Relaxed crystal structures

AcCuGa6 (P4/mmm), relaxed in r2SCAN:
{"group": "P4/mmm", "cell": {"a": 4.465, "c": 7.71}, "sites": [["Ac", "1a", 0, 0, 0], ["Cu", "1b", 0, 0, 0.5], ["Ga", "2h", 0.5, 0.5, 0.1616], ["Ga", "4i", 0, 0.5, 0.335]]}

CaAcIn2 (Fm-3m), relaxed in r2SCAN:
{"group": "Fm-3m", "cell": {"a": 7.992}, "sites": [["Ca", "4a", 0, 0, 0], ["Ac", "4b", 0.5, 0.5, 0.5], ["In", "8c", 0.25, 0.25, 0.25]]}

Ac2HgIn (Pmma), relaxed in r2SCAN:
{"group": "Pmma", "cell": {"a": 5.766, "b": 4.069, "c": 11.551}, "sites": [["Ac", "2e", 0.25, 0, 0.1189], ["Ac", "2e", 0.25, 0, 0.6219], ["Hg", "2f", 0.25, 0.5, 0.8682], ["In", "2f", 0.25, 0.5, 0.3675]]}

Ac3Cd2In3 (Cmcm), relaxed in r2SCAN:
{"group": "Cmcm", "cell": {"a": 5.076, "b": 11.922, "c": 16.66}, "sites": [["Ac", "4c", 0, 0.1302, 0.25], ["Ac", "8f", 0, 0.4026, 0.1073], ["Cd", "8f", 0, 0.2977, 0.5988], ["In", "4c", 0, 0.8365, 0.25], ["In", "8f", 0, 0.1124, 0.038]]}

AcMgGa2 (Pnma), relaxed in r2SCAN:
{"group": "Pnma", "cell": {"a": 7.528, "b": 4.497, "c": 11.927}, "sites": [["Ac", "4c", 0.1315, 0.25, 0.1396], ["Mg", "4c", 0.128, 0.25, 0.4408], ["Ga", "4c", 0.0352, 0.25, 0.6655], ["Ga", "4c", 0.1952, 0.25, 0.8521]]}

AcMgIn2 (Pnma), relaxed in r2SCAN:
{"group": "Pnma", "cell": {"a": 8.038, "b": 4.718, "c": 12.655}, "sites": [["Ac", "4c", 0.1425, 0.25, 0.1438], ["Mg", "4c", 0.1347, 0.25, 0.4417], ["In", "4c", 0.0341, 0.25, 0.6613], ["In", "4c", 0.1754, 0.25, 0.8666]]}

CaAc3 (P63/mmc), relaxed in r2SCAN:
{"group": "P6_3/mmc", "cell": {"a": 8.072, "c": 6.418}, "sites": [["Ca", "2c", "1/3", "2/3", 0.25], ["Ac", "6h", 0.8328, 0.6656, 0.25]]}

CaAc3 (P63/mmc), relaxed in PBEsol:
{"group": "P6_3/mmc", "cell": {"a": 7.846, "c": 6.275}, "sites": [["Ca", "2c", "1/3", "2/3", 0.25], ["Ac", "6h", 0.8334, 0.6668, 0.25]]}

AcMgGa2 (Pnma), relaxed in PBEsol:
{"group": "Pnma", "cell": {"a": 7.438, "b": 4.458, "c": 11.82}, "sites": [["Ac", "4c", 0.1329, 0.25, 0.1396], ["Mg", "4c", 0.1303, 0.25, 0.4416], ["Ga", "4c", 0.0346, 0.25, 0.6665], ["Ga", "4c", 0.1915, 0.25, 0.8542]]}

Ac2ZnIn (Fm-3m), relaxed in r2SCAN:
{"group": "Fm-3m", "cell": {"a": 8.058}, "sites": [["Ac", "8c", 0.25, 0.25, 0.25], ["Zn", "4a", 0, 0, 0], ["In", "4b", 0.5, 0.5, 0.5]]}

CaAcTl2 (Fm-3m), relaxed in r2SCAN:
{"group": "Fm-3m", "cell": {"a": 8.029}, "sites": [["Ca", "4a", 0, 0, 0], ["Ac", "4b", 0.5, 0.5, 0.5], ["Tl", "8c", 0.25, 0.25, 0.25]]}

SrAcTl2 (Fm-3m), relaxed in r2SCAN:
{"group": "Fm-3m", "cell": {"a": 8.195}, "sites": [["Sr", "4a", 0, 0, 0], ["Ac", "4b", 0.5, 0.5, 0.5], ["Tl", "8c", 0.25, 0.25, 0.25]]}

SrAcIn2 (Fm-3m), relaxed in r2SCAN:
{"group": "Fm-3m", "cell": {"a": 8.174}, "sites": [["Sr", "4a", 0, 0, 0], ["Ac", "4b", 0.5, 0.5, 0.5], ["In", "8c", 0.25, 0.25, 0.25]]}

AcHg2Sn (Fm-3m), relaxed in r2SCAN:
{"group": "Fm-3m", "cell": {"a": 7.662}, "sites": [["Ac", "4a", 0, 0, 0], ["Hg", "8c", 0.25, 0.25, 0.25], ["Sn", "4b", 0.5, 0.5, 0.5]]}

AcCdIn2 (Pnma), relaxed in r2SCAN:
{"group": "Pnma", "cell": {"a": 8.044, "b": 4.739, "c": 12.375}, "sites": [["Ac", "4c", 0.1565, 0.25, 0.1411], ["Cd", "4c", 0.1721, 0.25, 0.4376], ["In", "4c", 0.0188, 0.25, 0.6485], ["In", "4c", 0.1553, 0.25, 0.8604]]}
